Relaxed crystal structures

YTiSi (F-43m), relaxed in r2SCAN:
{"group": "F-43m", "cell": {"a": 6.512}, "sites": [["Y", "4b", 0.5, 0.5, 0.5], ["Ti", "4a", 0, 0, 0], ["Si", "4c", 0.25, 0.25, 0.25]]}
